Relaxed point defects in GaSi3C3N (Pm)

Each is one defect in a periodic cell, named by the atoms that it adds and removes. Nearby atoms may have rearranged, and its site needn't be the most stable one. Unless it was free, the lattice is the bulk crystal's, which may come from another functional.

One N vacancy (C24Ga8N7Si24, charge -3), loosely relaxed in r2SCAN:
63
Lattice="-5.0491 6.1846 -5.3647 -5.0491 -6.1846 -5.3647 -5.0952 6.1846 5.364" pbc="T T T"
C -8.267 -1.541 -8.043
Si -10.179 1.539 -8.024
C -8.33 1.55 -7.989
C -10.823 3.105 -7.256
Si -7.606 0.028 -7.167
Si -7.618 3.093 -7.132
Ga -10.129 3.13 -5.388
C -8.063 6.135 -5.355
Ga -5.076 6.16 -5.366
C -8.094 -0.005 -5.334
C -8.129 3.086 -5.315
Ga -5.042 3.113 -5.34
C -13.249 6.14 -5.349
Si -7.574 -1.567 -4.459
N -5.755 -1.548 -4.385
Si -7.585 1.545 -4.431
N -10.844 1.553 -4.358
Si -12.66 4.642 -4.444
Si -7.581 4.634 -4.432
N -10.856 4.66 -4.374
N -5.77 -4.655 -4.337
N -5.774 1.556 -4.342
N -5.782 4.626 -4.276
Si -10.229 7.945 -2.875
C -8.3 -1.558 -2.7
C -3.222 -1.554 -2.686
Si -5.114 -1.544 -2.706
C -8.285 1.547 -2.677
Si -5.127 1.538 -2.653
C -3.217 1.546 -2.674
Si -10.184 1.571 -2.692
C -8.29 4.641 -2.675
Si -10.192 4.695 -2.72
C -8.269 7.731 -2.653
Si -5.119 4.611 -2.615
C -5.783 -0.036 -1.95
C -10.834 6.281 -1.979
C -10.815 3.124 -1.906
C -5.769 6.171 -1.852
Si -7.643 -0.023 -1.786
Si -2.559 -0.015 -1.784
Si -7.615 3.087 -1.753
C -5.743 3.064 -1.799
Si -2.55 3.105 -1.782
Si -7.641 6.193 -1.78
Si -7.643 9.267 -1.793
C -10.853 9.36 -1.78
Ga -10.149 6.215 -0.069
Ga -5.126 0.211 -0.028
Ga -10.133 3.07 -0.017
C -8.134 3.072 0.044
C -2.986 3.097 0.007
Ga -5.064 6.145 0.001
C -8.141 6.176 0.036
C -8.129 9.264 0.038
Ga -5.028 2.726 0.241
Si -2.551 1.529 0.925
Si -7.594 4.617 0.927
Si -7.605 7.721 0.932
Si -7.511 1.481 0.982
N -5.819 4.664 1.035
Si -5.16 4.652 2.68
C -5.783 6.223 3.474

One N vacancy (C24Ga8N7Si24, charge +1), loosely relaxed in r2SCAN:
63
Lattice="-5.0491 6.1846 -5.3647 -5.0491 -6.1846 -5.3647 -5.0952 6.1846 5.364" pbc="T T T"
C -8.265 -1.545 -8.044
Si -10.179 1.548 -8.036
C -8.265 1.546 -8.04
Si -7.614 -0.004 -7.153
C -10.806 3.099 -7.235
Si -7.615 3.097 -7.154
Ga -5.076 -3.083 -5.368
Ga -10.116 3.104 -5.372
Ga -5.075 6.176 -5.367
C -8.106 0 -5.339
C -8.106 3.094 -5.34
C -13.182 6.176 -5.344
C -8.106 6.191 -5.329
Si -7.586 -1.54 -4.432
Si -7.585 1.547 -4.44
Si -12.656 4.635 -4.428
Si -7.587 4.633 -4.432
N -10.844 4.673 -4.351
N -5.77 -4.637 -4.342
N -5.773 -1.53 -4.338
N -10.843 1.547 -4.348
N -5.774 1.547 -4.349
N -5.774 4.624 -4.338
C -8.287 -1.542 -2.68
Si -5.109 -1.543 -2.665
C -3.215 -1.546 -2.681
Si -10.188 1.548 -2.681
C -8.293 1.547 -2.686
Si -5.115 1.547 -2.681
C -3.221 1.547 -2.683
Si -10.181 4.637 -2.685
C -8.288 4.635 -2.681
Si -5.11 4.637 -2.665
C -8.258 7.73 -2.667
Si -10.126 7.731 -2.611
C -5.762 0.011 -1.862
C -10.835 3.097 -1.878
C -5.761 3.082 -1.862
C -10.833 6.19 -1.896
C -5.755 6.18 -1.871
C -10.834 9.272 -1.896
Si -7.635 0.007 -1.8
Si -2.568 0.004 -1.792
Si -7.634 3.088 -1.8
Si -2.569 3.09 -1.791
Si -7.622 6.17 -1.78
Si -7.623 9.291 -1.78
Ga -5.078 0.061 0.017
Ga -5.079 3.032 0.017
C -8.135 3.103 0.02
C -3.058 3.087 0.037
Ga -10.138 6.191 0.001
C -8.129 6.182 0.03
Ga -5.066 6.175 -0.007
Ga -10.139 9.272 0.001
C -8.131 9.28 0.03
Si -7.763 1.547 0.911
Si -2.529 1.546 0.933
Si -7.604 4.643 0.936
Si -7.606 7.731 0.93
N -5.793 4.606 1.015
Si -5.131 4.641 2.681
C -5.785 6.182 3.487

One N vacancy (C24Ga8N7Si24, charge -1), loosely relaxed in r2SCAN:
63
Lattice="-5.0491 6.1846 -5.3647 -5.0491 -6.1846 -5.3647 -5.0952 6.1846 5.364" pbc="T T T"
C -8.268 -1.542 -8.044
Si -10.207 1.547 -8.003
C -8.368 1.546 -7.924
C -10.847 3.106 -7.235
Si -7.642 -0.007 -7.118
Si -7.641 3.1 -7.118
Ga -10.13 3.139 -5.376
C -8.121 -0.01 -5.308
C -8.121 3.103 -5.308
C -13.145 6.215 -5.301
C -8.048 6.165 -5.35
Si -7.575 -1.551 -4.428
N -5.761 -1.551 -4.35
N -10.839 1.547 -4.357
Si -7.592 1.547 -4.431
N -5.779 1.547 -4.37
Si -7.574 4.644 -4.429
N -5.761 4.645 -4.351
Si -12.637 4.663 -4.432
N -10.829 4.721 -4.364
N -5.769 -4.637 -4.328
Si -10.385 7.732 -2.797
C -8.293 -1.539 -2.67
Si -5.117 -1.544 -2.681
C -3.219 -1.549 -2.68
Si -10.173 1.547 -2.692
C -8.279 1.547 -2.675
Si -5.114 1.547 -2.706
C -3.209 1.546 -2.681
C -8.293 4.633 -2.671
Si -5.117 4.638 -2.681
Si -10.188 4.655 -2.693
C -8.359 7.732 -2.705
C -5.752 0.001 -1.912
C -10.812 3.093 -1.891
C -5.752 3.092 -1.912
C -10.865 6.173 -1.872
C -5.798 6.171 -1.872
C -10.865 9.29 -1.872
Si -7.617 0.013 -1.767
Si -2.545 -0.009 -1.79
Si -7.617 3.082 -1.768
Si -2.546 3.102 -1.79
Si -7.672 6.187 -1.795
Si -7.672 9.275 -1.795
Ga -10.124 0.018 0
Ga -5.006 0.214 -0.049
Ga -5.007 2.879 -0.049
Ga -10.124 3.077 0
C -3.001 3.112 0.016
Ga -5.082 6.139 -0.012
Ga -10.141 6.185 -0.016
C -8.131 6.18 0.038
Ga -10.142 9.277 -0.017
C -8.132 9.284 0.038
C -8.097 3.065 0.062
Si -2.537 1.547 0.921
Si -7.588 4.616 0.932
Si -7.603 7.732 0.929
N -5.78 4.556 1
Si -7.57 1.548 1.125
Si -5.139 4.623 2.671
C -5.762 6.185 3.474

One N vacancy (C24Ga8N7Si24, charge -2, atomic moments summing to 0.6 μB), loosely relaxed in r2SCAN:
63
Lattice="-5.0491 6.1846 -5.3647 -5.0491 -6.1846 -5.3647 -5.0952 6.1846 5.364" pbc="T T T"
Ga -10.092 -0.005 -10.722
C -8.269 -1.546 -8.042
Si -10.203 1.542 -8.011
C -8.367 1.547 -7.943
C -10.844 3.104 -7.246
Si -7.624 0.009 -7.143
Si -7.632 3.095 -7.128
Ga -10.129 3.121 -5.384
C -8.045 6.149 -5.352
C -8.106 -0.006 -5.32
C -8.122 3.092 -5.312
C -13.183 6.183 -5.311
Si -7.568 -1.552 -4.439
N -5.753 -1.536 -4.362
N -10.844 1.549 -4.352
Si -7.585 1.546 -4.427
Si -12.648 4.643 -4.437
N -10.847 4.647 -4.363
Si -7.574 4.635 -4.429
N -5.765 -4.645 -4.334
N -5.774 1.55 -4.35
N -5.766 4.622 -4.316
Si -10.359 7.832 -2.967
C -8.297 -1.543 -2.681
Si -5.116 -1.54 -2.684
C -3.223 -1.548 -2.681
C -8.278 1.546 -2.671
Si -5.115 1.542 -2.672
C -3.209 1.545 -2.676
Si -10.177 1.558 -2.687
C -8.29 4.631 -2.672
Si -10.192 4.668 -2.705
C -8.329 7.732 -2.703
Si -5.117 4.622 -2.646
C -5.758 -0.011 -1.903
C -10.809 3.105 -1.89
C -10.855 6.231 -1.947
C -5.793 6.17 -1.865
C -10.865 9.307 -1.861
Si -7.625 -0.001 -1.766
Si -2.546 -0.013 -1.785
Si -7.614 3.082 -1.751
C -5.739 3.074 -1.833
Si -2.543 3.103 -1.786
Si -7.671 6.195 -1.798
Si -7.671 9.265 -1.804
Ga -10.15 6.207 -0.062
Ga -5.046 0.17 0.001
Ga -10.124 3.078 -0.001
C -2.981 3.112 0.011
C -8.142 6.182 0.031
Ga -5.073 6.157 -0.01
Ga -10.147 9.273 -0.022
C -8.138 9.271 0.031
Ga -5.001 2.874 0.108
C -8.106 3.066 0.064
Si -2.536 1.54 0.921
Si -7.593 4.626 0.931
Si -7.607 7.726 0.929
N -5.802 4.649 1.018
Si -7.543 1.521 1.092
Si -5.152 4.639 2.675
C -5.766 6.202 3.483

One C vacancy (C23Ga8N8Si24, charge -4), loosely relaxed in r2SCAN:
63
Lattice="-5.0491 6.1846 -5.3647 -5.0491 -6.1846 -5.3647 -5.0952 6.1846 5.364" pbc="T T T"
C -8.295 -1.561 -8.019
Si -10.172 1.556 -8.047
C -8.294 1.564 -8.018
Si -7.646 0.001 -7.191
C -10.822 3.106 -7.225
Si -7.625 3.082 -7.162
Ga -10.121 0.002 -5.367
Ga -5.062 0.002 -5.371
Ga -10.132 3.112 -5.357
Ga -10.141 6.186 -5.356
C -8.111 0.002 -5.336
C -8.115 3.102 -5.343
C -8.112 6.186 -5.324
Si -12.748 4.919 -4.587
Si -7.598 -1.551 -4.428
Si -7.598 1.555 -4.426
Si -7.58 4.639 -4.424
N -5.827 -4.588 -4.3
N -5.782 -1.545 -4.348
N -10.852 1.544 -4.345
N -5.781 1.549 -4.347
N -10.807 4.626 -4.344
N -5.828 4.589 -4.296
C -8.298 -1.563 -2.713
Si -5.124 -1.535 -2.674
C -3.221 -1.545 -2.676
Si -10.176 1.537 -2.671
Si -5.125 1.537 -2.673
C -3.221 1.549 -2.675
C -8.297 1.565 -2.712
Si -10.203 4.633 -2.692
C -8.303 4.647 -2.664
Si -5.122 4.631 -2.681
Si -10.206 7.739 -2.693
C -8.306 7.727 -2.664
C -5.737 0.001 -1.885
C -10.842 3.087 -1.871
C -5.774 3.081 -1.859
C -10.853 6.186 -1.879
C -5.781 6.186 -1.864
C -10.841 9.285 -1.87
Si -2.539 0.002 -1.768
Si -7.655 3.076 -1.766
Si -2.576 3.107 -1.797
Si -7.652 6.187 -1.776
Si -7.654 9.294 -1.767
Si -7.661 -0.001 -1.553
Ga -9.72 0.002 -0.021
Ga -10.126 3.046 0.006
C -8.129 3.106 0.048
Ga -5.084 3.075 0.007
C -3.066 3.084 0.023
C -8.142 6.187 0.048
Ga -10.125 9.328 0.008
C -8.126 9.266 0.046
Si -7.7 1.271 0.785
Si -2.532 1.548 0.941
Si -7.615 4.622 0.932
Si -7.615 7.751 0.932
N -5.767 1.561 1.02
N -5.802 4.643 1.018
Si -5.128 4.65 2.693
C -5.783 6.186 3.479

One C vacancy (C23Ga8N8Si24, charge +2), loosely relaxed in r2SCAN:
63
Lattice="-5.0491 6.1846 -5.3647 -5.0491 -6.1846 -5.3647 -5.0952 6.1846 5.364" pbc="T T T"
C -8.256 -1.551 -8.035
Si -10.187 1.55 -8.041
C -8.257 1.551 -8.035
C -10.811 3.106 -7.24
Si -7.819 0 -7.125
Si -7.625 3.108 -7.139
Ga -10.12 3.089 -5.372
Ga -5.039 -3.104 -5.349
C -8.09 0.001 -5.319
C -8.118 3.098 -5.328
Ga -5.041 3.106 -5.349
C -13.183 6.185 -5.329
C -8.11 6.185 -5.335
Si -7.583 -1.564 -4.425
N -5.775 -1.54 -4.365
N -5.775 1.542 -4.365
Si -7.583 1.566 -4.425
Si -12.662 4.649 -4.433
Si -7.581 4.646 -4.446
N -5.776 -4.64 -4.34
N -10.852 1.547 -4.343
N -5.776 4.642 -4.339
N -10.851 4.668 -4.306
C -8.29 -1.545 -2.68
Si -5.112 -1.533 -2.68
C -3.219 -1.544 -2.682
Si -10.179 1.531 -2.683
C -8.29 1.545 -2.681
Si -5.112 1.534 -2.68
C -3.219 1.546 -2.682
Si -10.133 4.52 -2.715
C -8.283 4.641 -2.674
Si -5.138 4.636 -2.676
C -8.285 7.73 -2.675
Si -10.134 7.85 -2.715
C -5.762 0 -1.87
C -5.761 3.079 -1.875
C -5.76 6.185 -1.867
Si -7.634 0 -1.782
Si -2.567 0 -1.788
C -10.844 3.086 -1.845
Si -7.632 3.075 -1.773
Si -2.575 3.078 -1.774
Si -7.632 6.186 -1.783
C -10.845 9.284 -1.845
Si -7.633 9.295 -1.771
Ga -10.141 0.001 -0.001
Ga -5.058 0.001 -0.011
C -8.129 3.082 0.039
Ga -5.07 3.097 -0.007
C -3.068 3.087 0.037
Ga -10.17 6.185 -0.03
C -8.156 6.185 0.01
Ga -5.1 6.185 0.005
C -8.13 9.287 0.04
Si -7.614 1.537 0.933
Si -2.532 1.539 0.919
Si -7.619 4.631 0.933
Si -7.619 7.739 0.933
N -5.804 4.638 1.022
N -5.802 1.518 1.059
Si -5.131 4.655 2.681
C -5.787 6.185 3.503

One C vacancy (C23Ga8N8Si24, charge -2), loosely relaxed in r2SCAN:
63
Lattice="-5.0491 6.1846 -5.3647 -5.0491 -6.1846 -5.3647 -5.0952 6.1846 5.364" pbc="T T T"
C -8.298 -1.489 -8.076
Si -10.17 1.551 -8.034
C -8.283 1.581 -7.961
C -10.82 3.102 -7.239
Si -7.639 0.002 -7.148
Si -7.62 3.094 -7.103
Ga -10.128 0.011 -5.365
Ga -5.057 -0.003 -5.37
Ga -10.176 3.149 -5.351
Ga -5.04 3.116 -5.35
C -8.115 -0.009 -5.318
C -8.149 3.084 -5.291
Ga -15.077 6.094 -5.303
C -8.107 6.178 -5.332
Si -12.811 5.158 -4.716
Si -7.583 -1.569 -4.46
N -5.766 -1.563 -4.356
Si -7.597 1.525 -4.399
Si -7.617 4.623 -4.404
N -10.869 4.713 -4.382
N -5.786 -4.64 -4.33
N -5.787 1.543 -4.347
N -10.849 1.557 -4.338
N -5.857 4.577 -4.295
C -8.299 -1.606 -2.751
Si -5.098 -1.553 -2.687
C -3.204 -1.555 -2.666
Si -10.187 1.534 -2.66
Si -5.106 1.548 -2.692
C -3.213 1.563 -2.693
C -8.318 4.619 -2.651
Si -5.121 4.639 -2.676
Si -10.232 4.657 -2.718
Si -10.173 7.743 -2.657
C -8.284 7.712 -2.678
C -8.286 1.482 -2.622
C -5.7 -0.001 -1.915
C -10.837 3.099 -1.895
C -5.764 3.081 -1.86
C -10.85 6.196 -1.87
C -5.778 6.186 -1.864
C -10.84 9.285 -1.852
Si -2.55 0.008 -1.78
Si -7.64 3.045 -1.76
Si -2.57 3.138 -1.85
Si -7.647 6.169 -1.78
Si -7.648 9.271 -1.786
Si -7.577 -0.163 -1.727
Ga -5.062 0.03 -0.014
Ga -10.143 3.052 -0.015
Ga -5.053 3.102 -0.005
C -3.044 3.082 -0.014
C -8.14 6.176 0.041
C -8.147 9.348 0.012
C -8.132 2.996 0.06
Si -2.527 1.537 0.919
Si -7.606 4.596 0.945
Si -7.613 7.791 0.921
Si -7.554 1.383 1.042
N -5.724 1.598 1.048
N -5.803 4.642 1.021
Si -5.136 4.638 2.692
C -5.778 6.181 3.506

One C vacancy (C23Ga8N8Si24, charge -3, atomic moments summing to 0.5 μB), loosely relaxed in r2SCAN:
63
Lattice="-5.0491 6.1846 -5.3647 -5.0491 -6.1846 -5.3647 -5.0952 6.1846 5.364" pbc="T T T"
C -8.292 -1.542 -8.032
Si -10.174 1.556 -8.043
C -8.293 1.564 -8
Si -7.64 0.001 -7.171
C -10.823 3.106 -7.229
Si -7.622 3.085 -7.147
Ga -5.059 0.002 -5.37
Ga -10.138 3.118 -5.359
C -8.113 0 -5.33
C -8.119 3.099 -5.329
Ga -14.916 6.188 -5.338
C -8.112 6.186 -5.327
Si -12.712 4.992 -4.548
Si -7.594 -1.553 -4.437
N -5.778 -1.549 -4.352
Si -7.595 1.546 -4.422
N -5.78 1.552 -4.351
Si -7.587 4.639 -4.423
N -5.823 -4.595 -4.309
N -10.852 1.548 -4.345
N -10.815 4.642 -4.349
N -5.822 4.603 -4.311
C -8.301 -1.569 -2.721
C -3.216 -1.551 -2.676
Si -5.115 -1.54 -2.682
Si -10.183 1.537 -2.671
C -8.296 1.541 -2.692
Si -5.115 1.543 -2.684
C -3.216 1.556 -2.682
Si -10.203 4.638 -2.693
C -8.301 4.636 -2.662
Si -5.12 4.636 -2.683
Si -10.2 7.737 -2.686
C -8.301 7.726 -2.666
C -5.723 0.002 -1.903
C -10.84 3.09 -1.876
C -5.771 3.082 -1.867
C -10.849 6.187 -1.875
C -5.778 6.186 -1.867
C -10.841 9.283 -1.87
Si -2.546 0.003 -1.773
Si -7.649 3.064 -1.767
Si -2.574 3.112 -1.806
Si -7.648 6.182 -1.779
Si -7.652 9.295 -1.773
Si -7.636 -0.044 -1.652
Ga -5.082 0.007 -0.005
C -8.134 3.044 0.047
Ga -10.135 3.056 0
Ga -5.083 3.077 0.002
C -3.065 3.085 0.014
C -8.141 6.184 0.043
Ga -5.076 6.187 -0.004
Ga -10.132 9.318 0.003
C -8.135 9.324 0.039
Si -7.661 1.247 0.898
Si -2.537 1.549 0.935
Si -7.613 4.602 0.934
Si -7.613 7.773 0.929
N -5.766 1.561 1.024
N -5.804 4.64 1.018
Si -5.135 4.646 2.69
C -5.782 6.185 3.491

One C vacancy (C23Ga8N8Si24, charge +1, atomic moments summing to 0.5 μB), relaxed in r2SCAN:
63
Lattice="-5.0491 6.1846 -5.3647 -5.0491 -6.1846 -5.3647 -5.0952 6.1846 5.364" pbc="T T T"
C -8.304 1.595 -8.061
C -8.238 -1.525 -8.026
Si -10.195 1.561 -8.036
Si -7.694 0.076 -7.171
C -10.828 3.11 -7.22
Si -7.639 3.122 -7.146
Ga -10.122 0.005 -5.375
Ga -5.041 3.092 -5.353
Ga -10.118 6.181 -5.358
Ga -5.053 6.182 -5.363
Ga -5.051 -3.116 -5.349
C -8.074 0.005 -5.345
Ga -10.125 3.107 -5.341
C -8.118 3.097 -5.328
C -13.186 6.186 -5.328
C -8.116 6.181 -5.333
Si -7.585 -1.558 -4.435
N -5.761 1.507 -4.391
Si -7.57 1.552 -4.437
Si -7.575 4.639 -4.44
Si -12.647 4.656 -4.412
N -5.8 -4.646 -4.331
N -5.782 -1.564 -4.347
N -10.845 1.546 -4.344
N -5.766 4.637 -4.34
N -10.838 4.687 -4.243
C -8.297 -1.543 -2.685
Si -5.123 -1.538 -2.675
C -3.227 -1.532 -2.685
Si -10.179 1.523 -2.684
C -8.283 1.539 -2.686
Si -5.108 1.525 -2.699
C -3.216 1.551 -2.683
C -8.253 4.625 -2.681
Si -5.115 4.647 -2.675
C -8.333 7.715 -2.663
Si -10.234 7.803 -2.687
Si -10.114 4.554 -2.599
C -5.762 -0.001 -1.865
C -5.747 3.078 -1.89
C -5.759 6.19 -1.871
Si -7.635 -0.002 -1.782
Si -2.568 0.006 -1.786
C -10.841 3.047 -1.845
Si -7.618 3.075 -1.788
Si -2.566 3.087 -1.774
Si -7.629 6.178 -1.784
C -10.858 9.301 -1.847
Si -7.653 9.289 -1.77
Ga -10.148 6.096 -0.104
C -8.134 3.094 0.022
Ga -5.074 3.093 -0.011
C -3.075 3.087 0.037
C -8.134 6.188 0.017
C -8.127 9.293 0.047
Si -2.556 1.537 0.93
Si -7.63 1.554 0.921
Si -7.616 4.639 0.927
Si -7.614 7.736 0.931
N -5.82 1.537 1.036
N -5.801 4.642 1.015
Si -5.137 4.65 2.678
C -5.788 6.179 3.499

One C vacancy (C23Ga8N8Si24, charge -1, atomic moments summing to 0.5 μB), loosely relaxed in r2SCAN:
63
Lattice="-5.0491 6.1846 -5.3647 -5.0491 -6.1846 -5.3647 -5.0952 6.1846 5.364" pbc="T T T"
C -8.293 -1.518 -8.026
Si -10.173 1.544 -8.046
C -8.285 1.552 -7.988
C -10.821 3.097 -7.241
Si -7.628 0.005 -7.127
Si -7.62 3.093 -7.135
Ga -5.056 -0.001 -5.364
Ga -10.145 3.119 -5.367
Ga -5.043 3.128 -5.359
Ga -15.062 6.139 -5.391
C -8.119 -0.002 -5.316
C -8.128 3.099 -5.326
C -8.114 6.183 -5.336
Si -7.583 -1.558 -4.453
N -5.771 -1.558 -4.351
Si -7.591 1.549 -4.438
N -10.86 1.561 -4.354
Si -7.597 4.638 -4.423
Si -12.667 4.983 -4.426
N -5.785 -4.648 -4.341
N -5.78 1.551 -4.347
N -5.816 4.619 -4.325
N -10.83 4.661 -4.345
C -8.31 -1.574 -2.731
Si -5.122 -1.551 -2.679
C -3.226 -1.555 -2.677
Si -10.203 1.548 -2.686
C -8.308 1.543 -2.699
Si -5.126 1.55 -2.68
C -3.23 1.561 -2.686
Si -10.196 4.646 -2.679
C -8.299 4.631 -2.657
Si -5.131 4.644 -2.681
Si -10.171 7.739 -2.656
C -8.282 7.731 -2.663
C -5.771 0 -1.877
C -10.838 3.095 -1.879
C -5.769 3.089 -1.868
C -10.843 6.19 -1.865
C -5.772 6.187 -1.867
C -10.841 9.283 -1.864
Si -7.678 -0.036 -1.82
Si -2.562 0.004 -1.791
Si -7.641 3.058 -1.775
Si -2.568 3.11 -1.807
Si -7.639 6.181 -1.78
Si -7.642 9.298 -1.78
Ga -5.062 0.013 -0.001
Ga -10.137 3.046 -0.005
C -8.127 2.951 0.048
Ga -5.067 3.092 -0.006
C -3.056 3.086 0.012
C -8.143 6.181 0.035
Ga -5.085 6.19 -0.002
C -8.134 9.404 0.035
Si -2.53 1.54 0.928
Si -7.614 4.584 0.938
Si -7.615 7.79 0.93
Si -7.532 1.308 1.032
N -5.728 1.573 1.044
N -5.811 4.631 1.01
Si -5.153 4.636 2.676
C -5.8 6.185 3.462

One Ga vacancy (C24Ga7N8Si24, charge -3), relaxed in r2SCAN:
63
Lattice="-5.0491 6.1846 -5.3647 -5.0491 -6.1846 -5.3647 -5.0952 6.1846 5.364" pbc="T T T"
Si -10.185 1.547 -8.078
C -8.27 -1.545 -8.044
C -8.272 1.548 -8.044
Si -7.623 0.002 -7.16
C -10.806 3.106 -7.216
Si -7.612 3.093 -7.154
Ga -5.056 -3.19 -5.364
Ga -5.05 0.001 -5.363
Ga -10.115 3.112 -5.366
Ga -5.056 3.192 -5.365
C -8.113 0.001 -5.333
C -8.115 3.094 -5.34
C -13.067 6.186 -5.344
C -8.121 6.185 -5.334
Si -12.678 4.686 -4.46
Si -7.58 -1.553 -4.433
N -5.772 -1.544 -4.356
N -5.772 1.546 -4.356
N -10.841 1.577 -4.369
Si -7.579 1.555 -4.434
Si -7.54 4.649 -4.438
N -5.829 -4.537 -4.275
N -5.828 4.54 -4.274
N -10.832 4.629 -4.324
C -3.224 -1.553 -2.681
C -8.291 -1.547 -2.687
Si -5.118 -1.547 -2.686
Si -10.201 1.51 -2.66
C -8.289 1.549 -2.687
Si -5.117 1.549 -2.686
C -3.223 1.554 -2.682
Si -10.185 4.631 -2.67
C -8.294 4.642 -2.67
Si -5.134 4.64 -2.713
Si -10.186 7.74 -2.671
C -8.296 7.73 -2.671
C -5.753 0.002 -1.902
C -10.833 3.089 -1.875
C -5.757 3.081 -1.852
C -10.836 6.185 -1.87
C -5.761 6.186 -1.865
C -10.832 9.282 -1.875
Si -2.507 0 -1.784
Si -7.633 3.086 -1.783
Si -2.563 3.094 -1.79
Si -7.632 6.187 -1.785
Si -7.633 9.284 -1.783
Si -7.659 0.001 -1.747
Ga -5.094 0.001 -0.006
C -8.138 3.087 0.032
Ga -5.067 3.076 -0.002
C -3.067 3.093 0.024
C -8.13 6.185 0.039
Ga -5.084 6.186 0.004
C -8.138 9.285 0.032
Si -7.63 1.502 0.905
Si -2.492 1.538 0.927
Si -7.601 4.627 0.936
Si -7.601 7.744 0.934
N -5.784 1.558 1.04
N -5.792 4.61 0.995
Si -5.153 4.677 2.704
C -5.818 6.186 3.36

One Ga vacancy (C24Ga7N8Si24, charge -2, atomic moments summing to 0.5 μB), loosely relaxed in r2SCAN:
63
Lattice="-5.0491 6.1846 -5.3647 -5.0491 -6.1846 -5.3647 -5.0952 6.1846 5.364" pbc="T T T"
C -8.269 -1.542 -8.053
Si -10.181 1.544 -8.086
C -8.268 1.544 -8.052
Si -7.624 0.001 -7.159
C -10.799 3.097 -7.212
Si -7.616 3.083 -7.153
Ga -5.05 -3.179 -5.354
Ga -5.05 0.001 -5.364
Ga -10.117 3.109 -5.361
Ga -5.05 3.181 -5.354
C -13.107 6.185 -5.363
C -8.112 0.001 -5.331
C -8.119 3.092 -5.34
C -8.114 6.186 -5.327
Si -12.688 4.685 -4.468
Si -7.574 -1.553 -4.439
N -5.77 -1.54 -4.354
N -5.771 1.543 -4.354
Si -7.574 1.556 -4.439
Si -7.539 4.64 -4.433
N -5.831 -4.525 -4.281
N -10.845 1.553 -4.342
N -5.832 4.529 -4.281
N -10.842 4.633 -4.324
C -8.276 -1.551 -2.685
C -3.221 -1.554 -2.679
Si -5.122 -1.549 -2.685
Si -10.164 1.57 -2.67
C -8.276 1.554 -2.685
Si -5.122 1.553 -2.685
C -3.221 1.556 -2.679
Si -10.183 4.64 -2.671
C -8.294 4.643 -2.673
Si -5.133 4.644 -2.721
Si -10.183 7.731 -2.671
C -8.294 7.728 -2.673
C -5.747 0.001 -1.902
C -10.832 3.096 -1.865
C -10.839 6.186 -1.868
C -5.762 6.186 -1.871
C -10.832 9.275 -1.866
Si -2.578 0.001 -1.771
Si -7.625 3.099 -1.779
C -5.751 3.09 -1.847
Si -2.567 3.103 -1.789
Si -7.633 6.185 -1.785
Si -7.625 9.272 -1.779
Si -7.648 0.001 -1.75
Ga -5.096 0.001 -0.006
C -8.133 3.092 0.033
Ga -5.069 3.078 0.003
C -3.07 3.095 0.024
C -8.131 6.186 0.04
Ga -5.074 6.186 -0.011
C -8.133 9.279 0.033
Si -7.638 1.502 0.896
Si -2.49 1.548 0.932
Si -7.609 4.631 0.934
Si -7.609 7.741 0.934
N -5.792 1.554 1.04
N -5.795 4.634 1.023
Si -5.115 4.616 2.694
C -5.832 6.185 3.326

One Si vacancy (C24Ga8N8Si23, charge -4), relaxed in r2SCAN:
63
Lattice="-5.0491 6.1846 -5.3647 -5.0491 -6.1846 -5.3647 -5.0952 6.1846 5.364" pbc="T T T"
C -8.276 -1.545 -8.042
Si -10.131 1.548 -8.007
C -8.374 1.547 -7.804
Si -7.64 0.045 -7.172
Si -7.639 3.049 -7.172
C -10.834 3.114 -7.224
Ga -10.105 -0.012 -5.376
Ga -10.105 3.108 -5.375
C -13.232 6.028 -5.429
C -8.108 6.182 -5.353
C -8.098 -0.022 -5.308
C -8.098 3.117 -5.309
Si -12.683 4.675 -4.462
Si -7.587 -1.567 -4.435
N -10.842 1.547 -4.35
Si -7.598 1.548 -4.429
Si -7.588 4.662 -4.436
N -5.788 -4.637 -4.32
N -5.784 -1.55 -4.333
N -5.782 1.548 -4.344
N -10.856 4.627 -4.34
N -5.785 4.644 -4.334
C -8.301 -1.573 -2.713
Si -5.122 -1.544 -2.673
C -3.225 -1.545 -2.678
Si -10.188 1.548 -2.677
C -8.297 1.548 -2.684
Si -5.134 1.547 -2.672
C -3.227 1.548 -2.675
Si -10.197 4.646 -2.682
Si -5.123 4.64 -2.674
C -8.302 4.668 -2.714
Si -10.185 7.732 -2.722
C -8.264 7.731 -2.639
C -5.77 0 -1.885
C -10.843 3.087 -1.882
C -5.77 3.094 -1.885
C -10.841 6.186 -1.869
C -5.785 6.166 -1.86
C -10.839 9.278 -1.87
Si -2.567 -0.006 -1.785
Si -2.567 3.101 -1.785
Si -7.646 6.181 -1.766
Si -7.645 9.281 -1.766
Si -7.661 -0.017 -1.75
Si -7.661 3.112 -1.75
C -8.184 3.251 -0.064
Ga -10.071 0.024 0.003
Ga -5.128 0.042 0.019
Ga -10.072 3.072 0.003
Ga -5.128 3.054 0.019
C -3.059 3.098 0.013
Ga -10.141 6.169 -0.008
Ga -10.14 9.295 -0.009
C -8.133 6.215 0.058
C -8.133 9.249 0.058
Si -2.549 1.547 0.936
Si -7.634 4.605 0.902
Si -7.607 7.732 0.937
N -5.563 1.548 1.019
N -5.807 4.653 1.024
Si -5.147 4.634 2.682
C -5.793 6.193 3.483
